Relaxed point defects in Th2CoGe2 (C2/m)

Each is one defect in a periodic cell, named by the atoms that it adds and removes. Nearby atoms may have rearranged, and its site needn't be the most stable one. Unless it was free, the lattice is the bulk crystal's, which may come from another functional.

One Th vacancy (Co12Ge24Th23, net moment 0.3 μB), relaxed in r2SCAN:
59
Lattice="-4.5871 0 9.858 -15.5277 0 9.7043 0 -12.4187 0" pbc="T T T"
Ge -0.927 -8.25 0.87
Ge -0.927 -4.169 0.87
Ge -0.899 0 0.988
Co -1.577 -10.295 1.819
Co -1.577 -2.124 1.819
Co -1.478 -6.209 1.95
Ge -3.278 -10.299 3.53
Ge -3.278 -2.12 3.53
Ge -3.269 -6.209 3.56
Th -9.248 -10.407 5.907
Th -9.25 -6.209 5.941
Th -9.248 -2.012 5.907
Th -3.531 0 5.875
Th -3.782 -8.277 6.031
Th -3.782 -4.142 6.031
Ge -6.835 -8.302 6.246
Ge -6.835 -4.117 6.246
Ge -6.723 0 6.217
Co -8.574 0 7.787
Co -8.624 -8.281 7.861
Co -8.624 -4.138 7.861
Th -11.526 -8.262 8.408
Th -6.062 -6.209 8.427
Th -11.526 -4.157 8.408
Th -11.571 0 8.414
Th -6.076 -10.354 8.482
Th -6.076 -2.065 8.482
Ge -9.12 -10.369 8.911
Ge -9.091 -6.209 8.931
Ge -9.12 -2.05 8.911
Ge -11.002 -10.349 10.639
Ge -11.002 -2.07 10.639
Ge -10.998 -6.209 10.651
Th -14.04 -10.378 11.116
Th -14.047 -6.209 11.128
Th -14.04 -2.041 11.116
Th -8.56 -8.28 11.176
Th -8.56 -4.139 11.176
Th -8.561 0 11.242
Co -11.539 -8.277 11.702
Co -11.539 -4.142 11.702
Co -11.543 0 11.69
Ge -13.342 -8.299 13.328
Ge -13.342 -4.12 13.328
Ge -13.21 0 13.372
Th -10.87 -10.319 13.646
Th -16.394 -8.288 13.591
Th -10.897 -6.209 13.637
Th -16.394 -4.13 13.591
Th -10.87 -2.1 13.646
Ge -16.882 -6.209 16.032
Ge -16.86 -10.275 16.069
Ge -16.86 -2.143 16.069
Co -18.632 -10.346 17.671
Co -18.664 -6.209 17.667
Co -18.632 -2.072 17.671
Ge -19.248 0 18.649
Ge -19.156 -8.284 18.739
Ge -19.156 -4.135 18.739

One Co vacancy (Co11Ge24Th24, net moment 0.3 μB), relaxed in r2SCAN:
59
Lattice="-4.5871 0 9.858 -15.5277 0 9.7043 0 -12.4187 0" pbc="T T T"
Ge -0.953 -8.283 0.846
Ge -0.953 -4.135 0.846
Ge -0.953 0 0.849
Co -1.474 -10.35 1.93
Co -1.478 -6.209 1.913
Co -1.474 -2.068 1.93
Ge -3.276 -10.361 3.545
Ge -3.272 -6.209 3.537
Ge -3.276 -2.057 3.545
Th -9.229 -10.36 5.91
Th -9.236 -6.209 5.936
Th -9.229 -2.059 5.91
Th -3.754 -8.278 6.009
Th -3.754 -4.141 6.009
Th -3.771 0 5.999
Ge -6.785 -8.285 6.228
Ge -6.785 -4.134 6.228
Ge -6.791 0 6.223
Co -8.579 -8.27 7.851
Co -8.579 -4.149 7.851
Co -8.561 0 7.85
Th -11.527 0 8.326
Th -6.056 -10.356 8.447
Th -11.521 -8.28 8.385
Th -6.051 -6.209 8.441
Th -11.521 -4.138 8.385
Th -6.056 -2.063 8.447
Ge -9.108 -10.345 8.913
Ge -9.096 -6.209 8.942
Ge -9.108 -2.073 8.913
Ge -11.009 -6.209 10.643
Ge -10.965 -10.394 10.654
Ge -10.965 -2.024 10.654
Th -14.055 -10.339 11.133
Th -14.055 -6.209 11.108
Th -14.055 -2.079 11.133
Th -8.547 0 11.14
Th -8.587 -8.293 11.188
Th -8.587 -4.125 11.188
Co -11.555 -8.304 11.682
Co -11.555 -4.115 11.682
Ge -13.336 -8.269 13.326
Ge -13.336 -4.15 13.326
Ge -13.316 0 13.355
Th -10.91 -10.305 13.649
Th -16.368 -8.275 13.553
Th -10.898 -6.209 13.633
Th -16.368 -4.143 13.553
Th -10.91 -2.114 13.649
Th -16.367 0 13.564
Ge -16.858 -10.339 16.012
Ge -16.86 -6.209 16.033
Ge -16.858 -2.08 16.012
Co -18.638 -10.353 17.646
Co -18.638 -2.066 17.646
Co -18.65 -6.209 17.657
Ge -19.155 -8.283 18.715
Ge -19.155 -4.135 18.715
Ge -19.14 0 18.732

One Ge vacancy (Co12Ge23Th24, net moment 0.7 μB), relaxed in r2SCAN:
59
Lattice="-4.5871 0 9.858 -15.5277 0 9.7043 0 -12.4187 0" pbc="T T T"
Ge -0.947 -8.285 0.864
Ge -0.947 -4.134 0.864
Ge -0.93 0 0.869
Co -1.436 -10.362 1.942
Co -1.46 -6.209 1.921
Co -1.436 -2.056 1.942
Ge -3.249 -10.366 3.561
Ge -3.249 -6.209 3.553
Ge -3.249 -2.053 3.561
Th -9.243 -6.209 5.941
Th -9.232 -10.306 5.976
Th -3.771 -8.29 6.004
Th -3.771 -4.128 6.004
Th -9.232 -2.112 5.976
Th -3.76 0 6.015
Ge -6.803 -8.283 6.248
Ge -6.803 -4.136 6.248
Ge -6.85 0 6.208
Co -8.611 -8.29 7.855
Co -8.611 -4.128 7.855
Co -8.604 0 7.876
Th -11.539 -8.274 8.388
Th -11.539 -4.145 8.388
Th -11.527 0 8.382
Th -6.062 -10.353 8.461
Th -6.058 -6.209 8.459
Th -6.062 -2.065 8.461
Ge -9.097 -6.209 8.935
Ge -9.101 -10.344 8.952
Ge -9.101 -2.074 8.952
Ge -11.007 -10.337 10.643
Ge -10.992 -6.209 10.645
Ge -11.007 -2.082 10.643
Th -14.017 -10.341 11.071
Th -14.039 -6.209 11.124
Th -14.017 -2.078 11.071
Th -8.575 -8.287 11.215
Th -8.575 -4.131 11.215
Th -8.582 0 11.19
Co -11.516 -8.271 11.704
Co -11.516 -4.148 11.704
Co -11.544 0 11.69
Ge -13.315 -8.317 13.318
Ge -13.315 -4.102 13.318
Th -10.906 -10.371 13.622
Th -16.337 -8.284 13.563
Th -10.884 -6.209 13.647
Th -16.337 -4.135 13.563
Th -10.906 -2.048 13.622
Th -16.358 0 13.57
Ge -16.861 -10.354 16.028
Ge -16.874 -6.209 16.022
Ge -16.861 -2.065 16.028
Co -18.661 -10.355 17.649
Co -18.661 -2.063 17.649
Co -18.648 -6.209 17.66
Ge -19.168 -8.281 18.713
Ge -19.168 -4.138 18.713
Ge -19.156 0 18.713
